Relaxed structures from a DFT study of Mg at the coincidence interface of Mo(110) with Ru(0001)

They can include metastable forms and reference structures, such as a clean host or a free molecule. Learned potentials proposed many of the starting structures, and made any amorphous part.

A periodic cell (MgMo89Ru64), relaxed in r2SCAN with the first 31 atoms held:
154
Lattice="-5.4571 -7.7175 0 11.8238 -2.5725 0 -0.0549 -0.0776 21.9907" pbc="T T T"
Ru -0.762 -8.306 18.39
Ru -5.352 -7.652 18.4
Ru 6.519 -7.525 18.443
Ru 1.784 -7.045 18.424
Ru 4.373 -6.079 18.427
Ru -0.421 -5.485 18.424
Ru 6.842 -4.699 18.4
Ru 9.372 -3.754 18.443
Ru 4.514 -3.25 18.439
Ru -0.374 -2.723 18.427
Ru 2.247 -1.646 18.439
Ru 4.053 -8.742 18.524
Ru -2.884 -6.584 18.488
Ru 9.046 -6.485 18.524
Ru 7.026 -2.016 18.488
Ru 2.083 -4.283 18.559
Mo -3.232 -7.916 20.695
Mo 2.267 -7.928 20.73
Mo 4.991 -7.882 20.741
Mo 7.729 -7.918 20.704
Mo -0.415 -7.815 20.73
Mo 1.317 -5.367 20.724
Mo 6.768 -5.431 20.709
Mo -1.415 -5.324 20.73
Mo 4.039 -5.251 20.724
Mo 9.545 -5.314 20.741
Mo 0.518 -2.761 20.724
Mo 5.887 -2.788 20.695
Mo 11.262 -2.821 20.709
Mo 3.181 -2.73 20.727
Mo 8.598 -2.744 20.704
Mo 1.395 -9.124 0.945
Mo -2.249 -6.548 0.948
Mo 4.127 -1.394 0.95
Mo 4.119 -9.13 0.957
Mo 6.846 -9.132 0.95
Mo 5.938 -6.556 0.962
Mo 8.663 -6.555 0.956
Mo 0.488 -6.542 0.977
Mo 3.209 -6.542 0.964
Mo -0.418 -3.974 0.963
Mo 2.308 -3.971 0.964
Mo 5.035 -3.973 0.95
Mo 7.752 -3.986 0.951
Mo 10.481 -3.98 0.958
Mo 1.394 -1.398 0.951
Mo -3.155 -7.841 3.184
Mo -0.423 -7.839 3.175
Mo 2.302 -7.842 3.176
Mo 5.028 -7.843 3.18
Mo 7.755 -7.844 3.178
Mo -1.341 -5.269 3.182
Mo 1.391 -5.264 3.186
Mo 4.123 -5.267 3.181
Mo 6.845 -5.273 3.171
Mo 9.579 -5.273 3.182
Mo 0.483 -2.693 3.173
Mo 3.211 -2.69 3.181
Mo 5.938 -2.696 3.178
Mo 8.664 -2.7 3.178
Mo 11.396 -2.702 3.175
Mo 1.389 -9.132 5.407
Mo 4.121 -9.133 5.395
Mo 6.846 -9.131 5.408
Mo -2.246 -6.562 5.394
Mo 0.486 -6.562 5.401
Mo 3.212 -6.556 5.405
Mo 5.941 -6.566 5.415
Mo 8.659 -6.559 5.402
Mo -0.425 -3.985 5.413
Mo 2.303 -3.982 5.413
Mo 5.031 -3.988 5.402
Mo 7.755 -3.991 5.399
Mo 10.485 -3.993 5.409
Mo 1.388 -1.413 5.41
Mo 4.128 -1.416 5.408
Mo -3.163 -7.88 7.611
Mo 2.318 -7.855 7.619
Mo -0.439 -7.833 7.621
Mo 5.014 -7.849 7.613
Mo -1.332 -5.256 7.604
Mo 1.401 -5.271 7.621
Mo 4.118 -5.272 7.642
Mo 6.835 -5.286 7.625
Mo 9.568 -5.28 7.614
Mo 0.482 -2.704 7.645
Mo 3.218 -2.702 7.633
Mo 5.947 -2.717 7.626
Mo 8.664 -2.713 7.626
Mo 11.378 -2.713 7.628
Mo 7.786 -7.88 7.651
Mo 1.402 -9.182 9.848
Mo 6.757 -9.187 9.839
Mo 5.956 -6.674 9.847
Mo 0.507 -6.616 9.803
Mo 4.223 -1.383 9.83
Mo 4.124 -9.105 9.864
Mg -2.33 -6.526 9.899
Mo 3.203 -6.501 9.871
Mo 8.665 -6.476 9.869
Mo -0.386 -3.997 9.858
Mo 2.285 -3.994 9.887
Mo 4.999 -3.997 9.879
Mo 7.733 -4.007 9.851
Mo 10.39 -4.033 9.856
Mo 1.388 -1.433 9.871
Ru 8.063 -7.746 12.041
Ru 1.143 -5.592 12.032
Ru 8.627 -2.362 12.028
Ru 0.813 -8.297 12.136
Ru -3.869 -7.812 12.101
Ru 3.648 -4.581 12.126
Ru 6.166 -3.354 12.109
Ru 1.276 -2.906 12.136
Ru 5.668 -8.859 12.168
Ru 3.393 -7.339 12.168
Ru -1.277 -6.819 12.193
Ru 5.866 -5.988 12.177
Ru 8.394 -4.989 12.176
Ru -1.244 -4.064 12.151
Ru 3.744 -1.892 12.159
Ru -0.802 -1.273 12.192
Ru -0.73 -8.259 14.232
Ru 6.564 -7.532 14.247
Ru 1.801 -7.065 14.226
Ru -2.943 -6.577 14.241
Ru -0.45 -5.468 14.225
Ru 4.544 -3.264 14.246
Ru 7.047 -2.058 14.241
Ru 6.386 -10.254 14.264
Ru 4.067 -8.736 14.288
Ru 9.044 -6.46 14.286
Ru 4.297 -5.99 14.254
Ru 6.835 -4.788 14.26
Ru 2.049 -4.331 14.261
Ru 9.341 -3.71 14.252
Ru -0.27 -2.763 14.255
Ru 2.212 -1.615 14.253
Ru 5.649 -8.834 16.34
Ru 0.874 -8.358 16.329
Ru -3.828 -7.876 16.304
Ru 8.143 -7.748 16.32
Ru -1.359 -6.778 16.328
Ru 5.913 -6.085 16.339
Ru 1.141 -5.607 16.29
Ru 8.422 -5.009 16.343
Ru 3.623 -4.555 16.335
Ru -1.179 -4.065 16.345
Ru 6.118 -3.333 16.3
Ru 1.309 -2.921 16.337
Ru 8.612 -2.297 16.324
Ru 3.809 -1.838 16.302
Ru -0.896 -1.268 16.344
Ru 3.369 -7.281 16.351

A periodic cell (MgMo89Ru64), relaxed in r2SCAN with the first 31 atoms held:
154
Lattice="-5.4571 -7.7175 0 11.8238 -2.5725 0 -0.0549 -0.0776 21.9907" pbc="T T T"
Ru -0.762 -8.306 18.39
Ru -5.352 -7.652 18.4
Ru 6.519 -7.525 18.443
Ru 1.784 -7.045 18.424
Ru 4.373 -6.079 18.427
Ru -0.421 -5.485 18.424
Ru 6.842 -4.699 18.4
Ru 9.372 -3.754 18.443
Ru 4.514 -3.25 18.439
Ru -0.374 -2.723 18.427
Ru 2.247 -1.646 18.439
Ru 4.053 -8.742 18.524
Ru -2.884 -6.584 18.488
Ru 9.046 -6.485 18.524
Ru 7.026 -2.016 18.488
Ru 2.083 -4.283 18.559
Mo -3.232 -7.916 20.695
Mo 2.267 -7.928 20.73
Mo 4.991 -7.882 20.741
Mo 7.729 -7.918 20.704
Mo -0.415 -7.815 20.73
Mo 1.317 -5.367 20.724
Mo 6.768 -5.431 20.709
Mo -1.415 -5.324 20.73
Mo 4.039 -5.251 20.724
Mo 9.545 -5.314 20.741
Mo 0.518 -2.761 20.724
Mo 5.887 -2.788 20.695
Mo 11.262 -2.821 20.709
Mo 3.181 -2.73 20.727
Mo 8.598 -2.744 20.704
Mo 1.397 -9.113 0.948
Mo -2.248 -6.537 0.946
Mo 7.751 -3.972 0.948
Mo 4.13 -1.383 0.949
Mo 4.119 -9.119 0.955
Mo 6.847 -9.122 0.953
Mo 0.49 -6.531 0.979
Mo 3.21 -6.531 0.962
Mo 5.941 -6.546 0.963
Mo 8.665 -6.543 0.956
Mo -0.415 -3.967 0.96
Mo 2.307 -3.957 0.968
Mo 5.037 -3.964 0.951
Mo 10.484 -3.972 0.963
Mo 1.395 -1.386 0.952
Mo -3.15 -7.824 3.183
Mo -0.424 -7.816 3.177
Mo 2.306 -7.822 3.179
Mo 5.029 -7.821 3.18
Mo 7.76 -7.826 3.182
Mo 6.852 -5.254 3.176
Mo -1.338 -5.245 3.181
Mo 1.397 -5.245 3.186
Mo 4.126 -5.245 3.179
Mo 9.582 -5.249 3.174
Mo 0.486 -2.67 3.183
Mo 3.218 -2.671 3.179
Mo 5.94 -2.674 3.181
Mo 8.67 -2.68 3.179
Mo 11.398 -2.677 3.178
Mo 1.394 -9.102 5.398
Mo 4.122 -9.1 5.401
Mo 6.851 -9.106 5.397
Mo -2.241 -6.536 5.409
Mo 0.485 -6.528 5.402
Mo 3.218 -6.528 5.417
Mo 5.935 -6.53 5.405
Mo 8.671 -6.533 5.405
Mo -0.421 -3.954 5.412
Mo 2.309 -3.953 5.409
Mo 5.035 -3.958 5.404
Mo 7.758 -3.959 5.404
Mo 10.489 -3.963 5.41
Mo 1.401 -1.386 5.407
Mo 4.122 -1.38 5.422
Mo -0.411 -7.814 7.607
Mo 2.299 -7.806 7.622
Mo 5.051 -7.829 7.634
Mo 7.773 -7.794 7.598
Mo -1.326 -5.231 7.628
Mo 1.397 -5.227 7.632
Mo 4.118 -5.23 7.632
Mo 6.852 -5.244 7.627
Mo 9.582 -5.242 7.619
Mo 0.495 -2.669 7.638
Mo 3.231 -2.665 7.639
Mo 5.947 -2.671 7.642
Mo 8.658 -2.664 7.614
Mo 11.385 -2.691 7.609
Mo -3.177 -7.796 7.661
Mo 4.077 -9.048 9.844
Mo 0.46 -6.554 9.83
Mo 5.927 -6.57 9.834
Mo 7.762 -3.965 9.838
Mo 10.406 -3.946 9.832
Mo 4.176 -1.284 9.849
Mo 1.416 -9.154 9.869
Mg 6.874 -9.162 9.905
Mo -2.211 -6.513 9.852
Mo 3.221 -6.478 9.858
Mo 8.695 -6.523 9.864
Mo 2.307 -3.965 9.894
Mo 5.027 -3.99 9.883
Mo -0.37 -3.91 9.872
Mo 1.431 -1.466 9.886
Ru 1.156 -5.59 12.039
Ru 8.633 -2.36 12.033
Ru -3.851 -7.877 12.118
Ru 8.102 -7.755 12.064
Ru 3.647 -4.596 12.138
Ru 6.169 -3.364 12.099
Ru 1.274 -2.919 12.149
Ru 3.746 -1.932 12.149
Ru 5.611 -8.848 12.17
Ru 0.81 -8.314 12.151
Ru 3.387 -7.348 12.163
Ru -1.304 -6.825 12.157
Ru 5.859 -6.038 12.197
Ru 8.376 -5.007 12.155
Ru -1.246 -4.094 12.157
Ru -0.799 -1.306 12.172
Ru -0.729 -8.273 14.239
Ru -5.44 -7.694 14.241
Ru 6.56 -7.553 14.25
Ru 1.796 -7.07 14.228
Ru -2.938 -6.594 14.248
Ru -0.445 -5.486 14.234
Ru 9.338 -3.726 14.241
Ru 7.043 -2.068 14.242
Ru 2.212 -1.624 14.25
Ru 4.076 -8.744 14.277
Ru 9.038 -6.477 14.271
Ru 4.292 -5.996 14.268
Ru 6.83 -4.797 14.256
Ru 2.05 -4.337 14.27
Ru 4.547 -3.277 14.252
Ru -0.277 -2.777 14.256
Ru 5.65 -8.845 16.342
Ru 0.873 -8.363 16.332
Ru -3.833 -7.883 16.304
Ru 8.141 -7.756 16.32
Ru 3.367 -7.292 16.348
Ru -1.36 -6.785 16.327
Ru 5.915 -6.093 16.336
Ru 1.145 -5.613 16.296
Ru 8.423 -5.019 16.34
Ru 3.624 -4.56 16.343
Ru -1.183 -4.074 16.349
Ru 10.923 -3.843 16.33
Ru 6.12 -3.339 16.304
Ru 1.304 -2.922 16.336
Ru 8.615 -2.303 16.316
Ru 3.807 -1.844 16.307

A slab (MgMo89Ru64), relaxed in r2SCAN with the first 31 atoms held:
154
Lattice="-5.4571 -7.7175 0 11.8238 -2.5725 0 0 0 32.57" pbc="T T F"
Ru -0.761 -8.306 12.695
Ru -5.352 -7.652 12.705
Ru 6.519 -7.525 12.748
Ru 1.785 -7.045 12.729
Ru 4.373 -6.079 12.733
Ru -0.421 -5.485 12.729
Ru 6.843 -4.699 12.705
Ru 9.372 -3.754 12.748
Ru 4.515 -3.25 12.744
Ru -0.373 -2.723 12.733
Ru 2.247 -1.647 12.744
Ru 4.053 -8.742 12.829
Ru -2.884 -6.584 12.793
Ru 9.047 -6.485 12.829
Ru 7.027 -2.016 12.793
Ru 2.083 -4.283 12.865
Mo -3.232 -7.916 15
Mo 2.268 -7.928 15.035
Mo 4.991 -7.882 15.046
Mo 7.729 -7.918 15.009
Mo -0.414 -7.815 15.035
Mo 1.317 -5.367 15.029
Mo 6.769 -5.432 15.014
Mo -1.415 -5.324 15.035
Mo 4.04 -5.251 15.029
Mo 9.545 -5.314 15.046
Mo 0.519 -2.761 15.029
Mo 5.887 -2.788 15
Mo 11.263 -2.821 15.014
Mo 3.182 -2.73 15.032
Mo 8.598 -2.745 15.009
Ru 5.664 -8.872 6.512
Ru 0.883 -8.383 6.511
Ru -3.888 -7.896 6.505
Ru 8.158 -7.74 6.503
Ru 3.388 -7.263 6.512
Ru -1.377 -6.783 6.511
Ru 5.893 -6.132 6.519
Ru 1.119 -5.648 6.508
Ru 8.392 -5.01 6.513
Ru 3.622 -4.539 6.502
Ru -1.157 -4.05 6.511
Ru 10.897 -3.881 6.518
Ru 6.125 -3.402 6.505
Ru 1.332 -2.922 6.502
Ru 8.627 -2.282 6.503
Ru 3.842 -1.798 6.502
Ru 4.069 -8.708 8.545
Ru -0.704 -8.228 8.519
Ru 6.582 -7.569 8.537
Ru 1.803 -7.083 8.525
Ru -2.962 -6.595 8.531
Ru 4.302 -5.974 8.53
Ru -0.46 -5.483 8.525
Ru 6.816 -4.827 8.52
Ru 2.04 -4.348 8.532
Ru -2.748 -3.888 8.545
Ru 9.313 -3.712 8.537
Ru 4.531 -3.247 8.52
Ru -0.248 -2.757 8.53
Ru 7.045 -2.096 8.531
Ru 2.247 -1.633 8.519
Ru -0.004 -0.005 8.52
Ru 5.651 -8.852 10.638
Ru 0.877 -8.368 10.634
Ru -3.838 -7.896 10.605
Ru 8.15 -7.75 10.629
Ru 3.375 -7.274 10.643
Ru -1.364 -6.782 10.634
Ru 5.911 -6.101 10.632
Ru 1.142 -5.616 10.608
Ru 8.412 -5.016 10.637
Ru 3.627 -4.551 10.64
Ru -1.166 -4.063 10.642
Ru 6.111 -3.355 10.605
Ru 1.318 -2.92 10.639
Ru 8.619 -2.291 10.629
Ru 3.819 -1.829 10.598
Ru -0.904 -1.282 10.632
Mo 6.792 -9.202 17.247
Mo -2.301 -6.623 17.238
Mo 7.701 -4.058 17.245
Mo 4.983 -4.047 17.249
Mo 1.339 -1.469 17.248
Mo 4.073 -1.465 17.247
Mo 6.799 -1.48 17.242
Mo 4.068 -9.201 17.254
Mo 0.431 -6.615 17.276
Mo 3.157 -6.616 17.259
Mo 5.884 -6.625 17.251
Mo 8.609 -6.627 17.256
Mo 10.43 -4.052 17.26
Mo -0.475 -4.047 17.259
Mo 2.251 -4.042 17.26
Mo -3.215 -7.906 19.479
Mo -0.479 -7.905 19.465
Mo 2.252 -7.913 19.47
Mo 4.981 -7.912 19.478
Mo 7.705 -7.912 19.461
Mo -1.399 -5.33 19.477
Mo 1.338 -5.335 19.475
Mo 4.068 -5.333 19.468
Mo 6.799 -5.344 19.473
Mo 9.526 -5.333 19.484
Mo 0.431 -2.761 19.475
Mo 3.159 -2.758 19.469
Mo 5.889 -2.765 19.47
Mo 8.611 -2.766 19.473
Mo 11.338 -2.769 19.477
Mo 4.065 -9.197 21.705
Mo 6.794 -9.196 21.718
Mo -2.304 -6.622 21.699
Mo 0.428 -6.621 21.689
Mo 3.158 -6.624 21.693
Mo 5.891 -6.625 21.699
Mo 8.614 -6.62 21.718
Mo 4.981 -4.05 21.687
Mo 10.434 -4.051 21.701
Mo -0.477 -4.048 21.707
Mo 2.244 -4.046 21.707
Mo 7.709 -4.046 21.707
Mo 1.334 -1.479 21.705
Mo 4.064 -1.478 21.692
Mo 6.798 -1.481 21.704
Mo -3.2 -7.918 23.942
Mo -0.48 -7.909 23.929
Mo 2.239 -7.905 23.922
Mo 4.966 -7.904 23.94
Mo -1.38 -5.343 23.94
Mo 1.348 -5.338 23.923
Mo 4.066 -5.338 23.93
Mo 6.786 -5.327 23.942
Mo 3.168 -2.772 23.921
Mo 5.877 -2.756 23.923
Mo 7.705 -7.909 23.953
Mo 9.523 -5.347 23.951
Mo 8.646 -2.787 23.973
Mo 11.344 -2.753 23.952
Mo 0.397 -2.742 23.975
Mo -2.301 -6.627 26.049
Mo 5.888 -6.619 26.049
Mo 7.579 -4.035 26.05
Mo 1.466 -1.496 26.049
Mo 6.776 -9.204 26.06
Mo 4.018 -9.081 26.051
Mo 0.419 -6.648 26.065
Mo 3.167 -6.597 26.063
Mo 8.634 -6.614 26.061
Mo -0.431 -4.165 26.05
Mo 4.949 -4.068 26.068
Mo 2.235 -4.042 26.07
Mo 4.096 -1.46 26.067
Mo 6.806 -1.489 26.068
Mg 10.435 -4.05 26.526

A slab (MgMo90Ru64), relaxed in r2SCAN with the first 31 atoms held:
155
Lattice="-5.4571 -7.7175 0 11.8238 -2.5725 0 0 0 32.57" pbc="T T F"
Ru -0.761 -8.306 12.695
Ru -5.352 -7.652 12.705
Ru 6.519 -7.525 12.748
Ru 1.785 -7.045 12.729
Ru 4.373 -6.079 12.733
Ru -0.421 -5.485 12.729
Ru 6.843 -4.699 12.705
Ru 9.372 -3.754 12.748
Ru 4.515 -3.25 12.744
Ru -0.373 -2.723 12.733
Ru 2.247 -1.647 12.744
Ru 4.053 -8.742 12.829
Ru -2.884 -6.584 12.793
Ru 9.047 -6.485 12.829
Ru 7.027 -2.016 12.793
Ru 2.083 -4.283 12.865
Mo -3.232 -7.916 15
Mo 2.268 -7.928 15.035
Mo 4.991 -7.882 15.046
Mo 7.729 -7.918 15.009
Mo -0.414 -7.815 15.035
Mo 1.317 -5.367 15.029
Mo 6.769 -5.432 15.014
Mo -1.415 -5.324 15.035
Mo 4.04 -5.251 15.029
Mo 9.545 -5.314 15.046
Mo 0.519 -2.761 15.029
Mo 5.887 -2.788 15
Mo 11.263 -2.821 15.014
Mo 3.182 -2.73 15.032
Mo 8.598 -2.745 15.009
Mg 5.385 -1.995 4.397
Ru 5.656 -8.876 6.506
Ru 0.916 -8.348 6.506
Ru -3.881 -7.904 6.504
Ru 8.158 -7.743 6.497
Ru 3.389 -7.269 6.51
Ru -1.367 -6.797 6.501
Ru 5.897 -6.127 6.516
Ru 1.113 -5.652 6.506
Ru 8.39 -5.007 6.512
Ru 3.633 -4.524 6.487
Ru -1.159 -4.06 6.506
Ru 10.895 -3.88 6.511
Ru 6.152 -3.455 6.502
Ru 1.338 -2.92 6.499
Ru 8.612 -2.277 6.493
Ru 3.775 -1.791 6.503
Ru 4.073 -8.709 8.542
Ru -0.703 -8.226 8.522
Ru 6.581 -7.574 8.532
Ru 1.809 -7.076 8.535
Ru -2.964 -6.592 8.526
Ru 4.301 -5.975 8.526
Ru -0.462 -5.481 8.522
Ru 6.824 -4.84 8.535
Ru 2.039 -4.352 8.526
Ru -2.747 -3.89 8.539
Ru 9.318 -3.712 8.534
Ru 4.529 -3.252 8.52
Ru -0.252 -2.759 8.525
Ru 11.818 -2.577 8.515
Ru 7.049 -2.098 8.535
Ru 2.229 -1.631 8.538
Ru 5.653 -8.854 10.636
Ru 0.877 -8.369 10.63
Ru -3.84 -7.889 10.607
Ru 8.151 -7.749 10.629
Ru 3.377 -7.274 10.642
Ru -1.365 -6.781 10.63
Ru 5.908 -6.104 10.632
Ru 1.14 -5.615 10.608
Ru 8.416 -5.015 10.639
Ru 3.626 -4.55 10.635
Ru -1.167 -4.064 10.641
Ru 6.11 -3.355 10.6
Ru 1.315 -2.924 10.639
Ru 8.621 -2.292 10.626
Ru 3.822 -1.83 10.592
Ru -0.904 -1.28 10.632
Mo 6.792 -9.203 17.245
Mo -2.302 -6.62 17.243
Mo 7.699 -4.057 17.245
Mo 4.982 -4.046 17.247
Mo 1.341 -1.47 17.248
Mo 4.075 -1.466 17.246
Mo 6.798 -1.479 17.243
Mo 4.066 -9.2 17.253
Mo 0.434 -6.617 17.275
Mo 3.156 -6.614 17.258
Mo 5.886 -6.626 17.256
Mo 8.61 -6.626 17.254
Mo 10.431 -4.053 17.256
Mo -0.472 -4.048 17.258
Mo 2.252 -4.043 17.262
Mo -3.209 -7.908 19.474
Mo -0.478 -7.905 19.468
Mo 2.252 -7.911 19.474
Mo 4.977 -7.908 19.474
Mo 7.706 -7.912 19.471
Mo -1.394 -5.333 19.473
Mo 1.339 -5.336 19.479
Mo 4.069 -5.332 19.471
Mo 6.794 -5.34 19.469
Mo 9.525 -5.335 19.474
Mo 0.432 -2.761 19.472
Mo 3.162 -2.759 19.472
Mo 5.887 -2.763 19.474
Mo 8.612 -2.765 19.47
Mo 11.341 -2.766 19.468
Mo 1.337 -9.195 21.7
Mo 4.069 -9.195 21.702
Mo 6.796 -9.194 21.703
Mo -2.298 -6.624 21.7
Mo 0.43 -6.622 21.702
Mo 3.159 -6.622 21.706
Mo 5.886 -6.622 21.701
Mo 8.614 -6.621 21.703
Mo 10.435 -4.051 21.701
Mo -0.48 -4.049 21.705
Mo 2.249 -4.049 21.703
Mo 4.98 -4.05 21.701
Mo 7.707 -4.049 21.703
Mo 1.338 -1.474 21.701
Mo 4.068 -1.477 21.706
Mo -3.208 -7.907 23.946
Mo -0.48 -7.909 23.945
Mo 2.249 -7.908 23.945
Mo 4.977 -7.91 23.946
Mo 7.706 -7.908 23.944
Mo -1.389 -5.336 23.945
Mo 1.34 -5.334 23.946
Mo 4.068 -5.336 23.946
Mo 6.797 -5.335 23.946
Mo 9.524 -5.336 23.946
Mo 0.43 -2.764 23.946
Mo 3.158 -2.763 23.943
Mo 5.888 -2.763 23.946
Mo 8.615 -2.763 23.944
Mo 11.344 -2.762 23.946
Mo 1.34 -9.195 26.067
Mo 4.069 -9.194 26.069
Mo 6.795 -9.194 26.068
Mo -2.299 -6.622 26.067
Mo 0.43 -6.622 26.069
Mo 3.158 -6.622 26.067
Mo 5.888 -6.622 26.068
Mo 8.616 -6.621 26.069
Mo 2.247 -4.051 26.07
Mo 7.707 -4.05 26.068
Mo -0.48 -4.049 26.067
Mo 4.976 -4.049 26.067
Mo 10.434 -4.048 26.068
Mo 1.341 -1.478 26.067
Mo 4.068 -1.476 26.067

A slab (MgMo90Ru64), relaxed in r2SCAN with the first 31 atoms held:
155
Lattice="-5.4571 -7.7175 0 11.8238 -2.5725 0 0 0 32.57" pbc="T T F"
Ru -0.761 -8.306 12.695
Ru -5.352 -7.652 12.705
Ru 6.519 -7.525 12.748
Ru 1.785 -7.045 12.729
Ru 4.373 -6.079 12.733
Ru -0.421 -5.485 12.729
Ru 6.843 -4.699 12.705
Ru 9.372 -3.754 12.748
Ru 4.515 -3.25 12.744
Ru -0.373 -2.723 12.733
Ru 2.247 -1.647 12.744
Ru 4.053 -8.742 12.829
Ru -2.884 -6.584 12.793
Ru 9.047 -6.485 12.829
Ru 7.027 -2.016 12.793
Ru 2.083 -4.283 12.865
Mo -3.232 -7.916 15
Mo 2.268 -7.928 15.035
Mo 4.991 -7.882 15.046
Mo 7.729 -7.918 15.009
Mo -0.414 -7.815 15.035
Mo 1.317 -5.367 15.029
Mo 6.769 -5.432 15.014
Mo -1.415 -5.324 15.035
Mo 4.04 -5.251 15.029
Mo 9.545 -5.314 15.046
Mo 0.519 -2.761 15.029
Mo 5.887 -2.788 15
Mo 11.263 -2.821 15.014
Mo 3.182 -2.73 15.032
Mo 8.598 -2.745 15.009
Mg 6.37 -10.281 4.416
Ru 5.628 -8.816 6.509
Ru 0.88 -8.381 6.505
Ru -3.815 -7.912 6.501
Ru 8.15 -7.748 6.496
Ru 3.401 -7.269 6.51
Ru -1.385 -6.794 6.508
Ru 5.885 -6.142 6.516
Ru 1.114 -5.642 6.5
Ru 8.393 -5 6.508
Ru 3.624 -4.542 6.498
Ru -1.147 -4.043 6.508
Ru 10.859 -3.928 6.512
Ru 6.132 -3.405 6.496
Ru 1.325 -2.915 6.494
Ru 8.634 -2.288 6.496
Ru 3.833 -1.787 6.5
Ru -0.698 -8.229 8.517
Ru 6.591 -7.563 8.545
Ru 1.798 -7.079 8.518
Ru -2.959 -6.583 8.539
Ru 4.298 -5.97 8.528
Ru -0.457 -5.487 8.525
Ru 6.812 -4.825 8.52
Ru 2.039 -4.35 8.524
Ru -2.749 -3.889 8.537
Ru 9.302 -3.71 8.545
Ru 4.535 -3.248 8.514
Ru -0.241 -2.766 8.539
Ru 7.042 -2.096 8.524
Ru 2.25 -1.646 8.531
Ru -0.005 -0.008 8.504
Ru 4.056 -8.708 8.559
Ru 5.654 -8.853 10.63
Ru 0.878 -8.368 10.634
Ru -3.839 -7.895 10.598
Ru 8.149 -7.75 10.631
Ru 3.37 -7.269 10.643
Ru -1.363 -6.784 10.633
Ru 5.908 -6.099 10.631
Ru 1.145 -5.615 10.608
Ru 8.411 -5.019 10.636
Ru 3.625 -4.548 10.638
Ru -1.17 -4.064 10.642
Ru 6.11 -3.353 10.604
Ru 1.317 -2.923 10.642
Ru 8.617 -2.294 10.631
Ru 3.824 -1.829 10.597
Ru -0.905 -1.282 10.625
Mo 6.792 -9.203 17.246
Mo -2.302 -6.62 17.243
Mo 7.699 -4.057 17.245
Mo 4.982 -4.046 17.247
Mo 1.341 -1.47 17.248
Mo 4.075 -1.465 17.246
Mo 6.798 -1.479 17.244
Mo 4.066 -9.2 17.253
Mo 0.434 -6.617 17.275
Mo 3.156 -6.614 17.258
Mo 5.886 -6.626 17.256
Mo 8.611 -6.625 17.253
Mo 10.431 -4.053 17.256
Mo -0.472 -4.048 17.258
Mo 2.253 -4.042 17.262
Mo -3.209 -7.908 19.474
Mo -0.478 -7.905 19.468
Mo 2.252 -7.911 19.474
Mo 4.978 -7.908 19.474
Mo 7.705 -7.912 19.471
Mo -1.394 -5.333 19.473
Mo 1.339 -5.336 19.479
Mo 4.069 -5.333 19.471
Mo 6.794 -5.34 19.468
Mo 9.525 -5.335 19.474
Mo 0.432 -2.761 19.473
Mo 3.162 -2.759 19.472
Mo 5.887 -2.763 19.474
Mo 8.612 -2.765 19.47
Mo 11.341 -2.766 19.468
Mo 1.337 -9.195 21.7
Mo 4.069 -9.195 21.702
Mo 6.796 -9.194 21.703
Mo -2.298 -6.624 21.7
Mo 0.43 -6.622 21.702
Mo 3.159 -6.622 21.705
Mo 5.886 -6.622 21.701
Mo 8.614 -6.621 21.703
Mo 10.435 -4.05 21.701
Mo -0.48 -4.049 21.705
Mo 2.249 -4.049 21.703
Mo 4.98 -4.049 21.701
Mo 7.707 -4.049 21.703
Mo 1.338 -1.474 21.701
Mo 4.068 -1.477 21.706
Mo -3.209 -7.907 23.945
Mo -0.48 -7.909 23.945
Mo 2.249 -7.908 23.945
Mo 4.977 -7.91 23.946
Mo 7.706 -7.908 23.944
Mo -1.39 -5.336 23.945
Mo 1.34 -5.334 23.946
Mo 4.068 -5.336 23.946
Mo 6.797 -5.335 23.946
Mo 9.524 -5.336 23.945
Mo 0.43 -2.764 23.946
Mo 3.158 -2.763 23.943
Mo 5.888 -2.763 23.946
Mo 8.615 -2.763 23.944
Mo 11.344 -2.762 23.946
Mo 1.34 -9.194 26.067
Mo 4.069 -9.193 26.069
Mo 6.796 -9.194 26.068
Mo -2.299 -6.622 26.067
Mo 0.43 -6.622 26.069
Mo 3.158 -6.622 26.067
Mo 5.888 -6.622 26.068
Mo 8.616 -6.621 26.069
Mo 2.247 -4.051 26.07
Mo 7.707 -4.05 26.068
Mo -0.48 -4.049 26.067
Mo 4.976 -4.049 26.067
Mo 10.434 -4.048 26.068
Mo 1.341 -1.478 26.067
Mo 4.068 -1.476 26.067
